Relaxed surfaces of NdCrOSe2 (C2/m)

Miller indices refer to the conventional cell with roughly a = 11.8 Å, b = 3.8 Å, c = 8.3 Å, beta = 90.1°. A slab's termination, or an adsorbate's site, needn't be the most stable one. Unless it was free, the lattice is the bulk crystal's, which may come from another functional.

A (20-1) slab (12 Cr, 12 Nd, 12 O and 24 Se atoms), relaxed in r2SCAN with the first 22 atoms held:
60
Lattice="3.8408 0 0 0 20.3091 0 0 0 29.8143" pbc="T T F"
Cr 1.92 10.108 12.525
Cr 0 20.262 12.525
Se 0 4.083 13.431
Se 1.92 14.238 13.431
Nd 0 7.23 13.78
O 1.92 8.596 13.82
Nd 1.92 17.384 13.78
O 0 18.75 13.82
Se 1.92 0.973 13.92
Se 0 11.128 13.92
Cr 1.92 3.322 14.907
Cr 0 13.477 14.907
Se 1.92 5.671 15.894
Se 0 15.826 15.894
O 0 8.203 15.995
Nd 1.92 9.57 16.034
O 1.92 18.358 15.995
Nd 0 19.724 16.034
Se 0 2.561 16.383
Se 1.92 12.716 16.383
Cr 0 6.692 17.29
Cr 1.92 16.846 17.29
Cr 0 13.17 8.114
O 0 11.292 8.431
Se 1.92 7.439 8.524
Se 0 17.693 8.451
O 1.92 1.452 9.086
Se 0 4.339 9.084
Se 1.92 14.34 9.066
Nd 0 0.346 9.189
Nd 1.92 10.297 9.169
Cr 1.92 16.956 9.938
Cr 0 6.562 9.958
Nd 1.92 2.849 11.011
Se 0 9 11.218
O 1.92 11.614 11.181
Se 1.92 19.144 11.216
O 0 1.441 11.254
Nd 0 13.014 11.415
Se 0 16.115 11.471
Se 1.92 5.965 11.565
Se 0 10.835 18.249
Se 1.92 0.684 18.343
Nd 1.92 3.785 18.4
O 0 5.185 18.633
Se 1.92 7.799 18.597
O 1.92 15.358 18.56
Se 0 17.964 18.598
Nd 0 13.95 18.803
Cr 1.92 10.237 19.856
Cr 0 20.152 19.876
Nd 0 6.502 20.646
Nd 1.92 16.453 20.625
Se 0 2.459 20.748
Se 1.92 12.46 20.73
O 0 15.347 20.728
Se 0 9.36 21.291
O 1.92 5.507 21.384
Se 1.92 19.415 21.364
Cr 1.92 3.629 21.7

A (20-1) slab (12 Cr, 12 Nd, 12 O and 24 Se atoms), relaxed in r2SCAN with the first 20 atoms held:
60
Lattice="3.8408 0 0 0 20.3091 0 0 0 28.908" pbc="T T F"
Cr 1.92 3.369 12.525
Cr 0 13.524 12.525
Se 1.92 7.499 13.431
Se 0 17.654 13.431
Nd 0 0.491 13.78
O 1.92 1.858 13.82
Nd 1.92 10.646 13.78
O 0 12.012 13.82
Se 0 4.39 13.92
Se 1.92 14.544 13.92
Cr 0 6.738 14.907
Cr 1.92 16.893 14.907
Se 0 9.087 15.894
Se 1.92 19.242 15.894
O 0 1.465 15.995
Nd 1.92 2.831 16.034
O 1.92 11.619 15.995
Nd 0 12.986 16.034
Se 1.92 5.978 16.383
Se 0 16.132 16.383
Cr 0 6.44 8.156
Cr 1.92 16.595 8.156
Se 1.92 0.733 8.409
O 0 4.535 8.373
Se 0 10.887 8.409
O 1.92 14.69 8.373
Nd 1.92 3.572 9.125
Se 1.92 7.647 9.099
Nd 0 13.727 9.125
Se 0 17.802 9.099
Cr 0 0.003 9.936
Cr 1.92 10.158 9.936
Se 0 2.275 11.188
O 1.92 4.867 11.175
Se 1.92 12.429 11.188
O 0 15.022 11.175
Nd 0 6.286 11.423
Nd 1.92 16.441 11.423
Se 0 9.39 11.49
Se 1.92 19.544 11.49
Cr 1.92 10.109 17.266
Cr 0 20.264 17.266
Se 0 4.114 18.255
Se 1.92 14.269 18.255
O 1.92 8.613 18.542
O 0 18.768 18.542
Se 1.92 1.097 18.56
Se 0 11.252 18.56
Nd 0 7.227 18.787
Nd 1.92 17.381 18.787
Cr 1.92 3.493 19.867
Cr 0 13.648 19.867
Nd 1.92 9.739 20.575
Nd 0 19.893 20.575
Se 1.92 5.719 20.716
O 0 8.631 20.704
Se 0 15.874 20.716
O 1.92 18.785 20.704
Se 0 2.584 21.218
Se 1.92 12.738 21.218

A (40-1) slab (16 Cr, 16 Nd, 16 O and 32 Se atoms), relaxed in r2SCAN with the first 28 atoms held:
80
Lattice="3.8408 0 0 0 35.1042 0 0 0 26.268" pbc="T T F"
Nd 0 17.018 11.128
Nd 1.92 34.57 11.128
Se 0 13.895 11.646
Se 1.92 31.447 11.646
Cr 0 9.674 11.895
Cr 1.92 27.226 11.895
Se 0 5.453 12.144
Se 1.92 23.005 12.144
Nd 0 2.33 12.662
Nd 1.92 19.882 12.662
O 1.92 1.004 12.995
Se 1.92 11.035 12.961
O 0 18.556 12.995
Se 0 28.587 12.961
Cr 1.92 13.563 13.273
Cr 0 31.115 13.273
O 0 8.57 13.552
Se 1.92 16.092 13.585
O 1.92 26.123 13.552
Se 0 33.644 13.585
Nd 1.92 7.245 13.884
Nd 0 24.797 13.884
Se 1.92 4.122 14.403
Se 0 21.674 14.403
Cr 0 17.453 14.651
Cr 1.92 35.005 14.651
Se 0 13.232 14.9
Se 1.92 30.784 14.9
Cr 0 15.891 7.754
Cr 1.92 33.443 7.754
Se 1.92 0.782 8.027
Se 0 18.334 8.027
O 1.92 10.396 8.219
O 0 27.947 8.219
Nd 0 9.223 8.585
Nd 1.92 26.775 8.585
Se 0 6.204 8.726
Se 1.92 23.756 8.726
Se 1.92 14.89 8.837
Se 0 32.442 8.837
Cr 0 1.843 9.284
Cr 1.92 19.395 9.284
Nd 1.92 12.009 9.971
Nd 0 29.561 9.971
Se 1.92 3.245 10.247
Se 0 20.797 10.247
O 0 10.822 10.28
O 1.92 28.374 10.28
Cr 1.92 5.824 10.398
Cr 0 23.376 10.398
O 0 0.68 10.793
O 1.92 18.232 10.793
Se 1.92 8.312 10.884
Se 0 25.864 10.884
Se 0 1.255 15.646
Nd 0 10.204 15.563
Se 1.92 18.807 15.646
Nd 1.92 27.756 15.562
O 1.92 8.863 15.698
O 0 26.415 15.698
Cr 0 3.764 16.159
O 0 16.272 16.241
Cr 1.92 21.316 16.159
O 1.92 33.824 16.241
Se 0 6.303 16.322
Se 1.92 23.855 16.322
Nd 1.92 15.025 16.605
Nd 0 32.576 16.606
Cr 1.92 7.799 17.238
Cr 0 25.351 17.238
Se 1.92 12.077 17.305
Se 0 29.629 17.305
Se 1.92 3.317 17.796
Se 0 20.87 17.796
Nd 1.92 0.283 17.962
Nd 0 17.835 17.962
Se 0 8.901 18.335
O 1.92 16.679 18.321
Se 1.92 26.453 18.335
O 0 34.232 18.322

A (301) slab (12 Cr, 12 Nd, 12 O and 24 Se atoms, net moment 0.1 μB), relaxed in r2SCAN with the first 28 atoms held:
60
Lattice="3.8408 0 0 0 27.3254 0 0 0 26.3501" pbc="T T F"
Se 1.92 23.278 11.123
Nd 0 25.775 11.09
O 0 0.858 11.326
Se 0 20.352 11.301
Cr 1.92 4.973 11.507
Cr 1.92 18.636 11.507
O 0 9.089 11.689
Se 0 16.92 11.714
Nd 0 11.497 11.925
Se 1.92 13.994 11.892
Se 0 5.888 12.894
Nd 1.92 8.385 12.861
Se 1.92 2.962 13.072
O 1.92 10.793 13.097
Cr 0 1.246 13.278
Cr 0 14.909 13.278
O 1.92 19.025 13.46
Se 1.92 26.855 13.484
Nd 1.92 21.432 13.695
Se 0 23.93 13.662
Nd 0 18.321 14.631
Se 1.92 15.823 14.664
Se 0 12.898 14.843
O 0 20.729 14.867
Cr 1.92 11.182 15.049
Cr 1.92 24.844 15.049
O 0 1.635 15.23
Se 0 9.465 15.255
Se 0 0.561 7.833
Se 1.92 21.371 8.13
O 0 16.724 8.222
Se 0 24.54 8.189
Cr 1.92 26.206 8.24
Nd 0 18.982 8.591
Nd 1.92 15.875 9.211
Se 0 13.362 9.385
Se 1.92 10.368 9.493
O 1.92 18.267 9.613
Cr 0 22.408 9.582
Se 1.92 7.079 9.933
Cr 0 8.733 9.888
Se 0 4.07 10.026
O 1.92 26.523 10.072
Nd 1.92 1.615 10.155
Nd 0 3.973 15.553
Se 1.92 6.505 15.849
Nd 1.92 0.9 16.198
O 1.92 3.154 16.564
Se 1.92 22.787 16.632
Se 0 25.818 16.579
Cr 0 21.198 16.654
O 1.92 11.508 16.964
Se 1.92 19.447 17.024
Cr 0 7.633 17.056
Nd 1.92 13.855 17.323
Nd 0 10.807 17.99
O 0 13.03 18.306
Se 0 16.108 18.536
Cr 1.92 17.511 18.476
Se 1.92 8.487 18.597

A (201) slab (12 Cr, 12 Nd, 12 O and 24 Se atoms), relaxed in r2SCAN with the first 20 atoms held:
60
Lattice="3.8408 0 0 0 20.1841 0 0 0 29.2141" pbc="T T F"
Se 1.92 5.574 12.554
Se 0 15.666 12.554
Nd 0 3.121 13.025
Nd 1.92 13.213 13.025
O 0 0.709 13.215
O 1.92 10.801 13.215
Cr 0 6.717 13.759
Cr 1.92 16.81 13.759
O 1.92 2.634 14.302
O 0 12.726 14.302
Nd 1.92 0.222 14.492
Nd 0 10.314 14.492
Se 1.92 7.861 14.963
Se 0 17.953 14.963
Se 0 5.012 15.652
Se 1.92 15.104 15.652
Cr 1.92 3.359 16.156
Cr 0 13.451 16.156
Se 0 1.705 16.66
Se 1.92 11.797 16.66
Se 0 1.932 7.418
Se 1.92 12.024 7.418
O 0 7.57 8.523
Nd 0 9.819 8.462
O 1.92 17.662 8.523
Nd 1.92 19.911 8.462
Cr 1.92 3.075 8.736
Cr 0 13.167 8.736
O 1.92 9.354 9.597
O 0 19.446 9.597
Se 0 4.428 9.722
Nd 1.92 6.945 9.661
Se 1.92 14.52 9.722
Nd 0 17.037 9.661
Se 1.92 1.658 10.843
Se 0 11.75 10.843
Cr 1.92 10.069 11.423
Cr 0 20.161 11.423
Se 0 8.437 11.904
Se 1.92 18.529 11.904
Se 0 9.028 17.413
Se 1.92 19.12 17.413
Nd 1.92 6.512 17.767
Nd 0 16.604 17.767
O 1.92 4.073 17.959
O 0 14.166 17.959
Cr 0 0.019 18.725
Cr 1.92 10.111 18.725
O 0 5.951 18.912
O 1.92 16.043 18.912
Nd 0 3.561 19.259
Nd 1.92 13.653 19.259
Se 1.92 1.198 19.954
Se 0 11.29 19.954
Se 1.92 8.213 20.447
Se 0 18.305 20.447
Cr 0 6.575 20.664
Cr 1.92 16.667 20.664
Se 1.92 4.997 21.357
Se 0 15.089 21.357
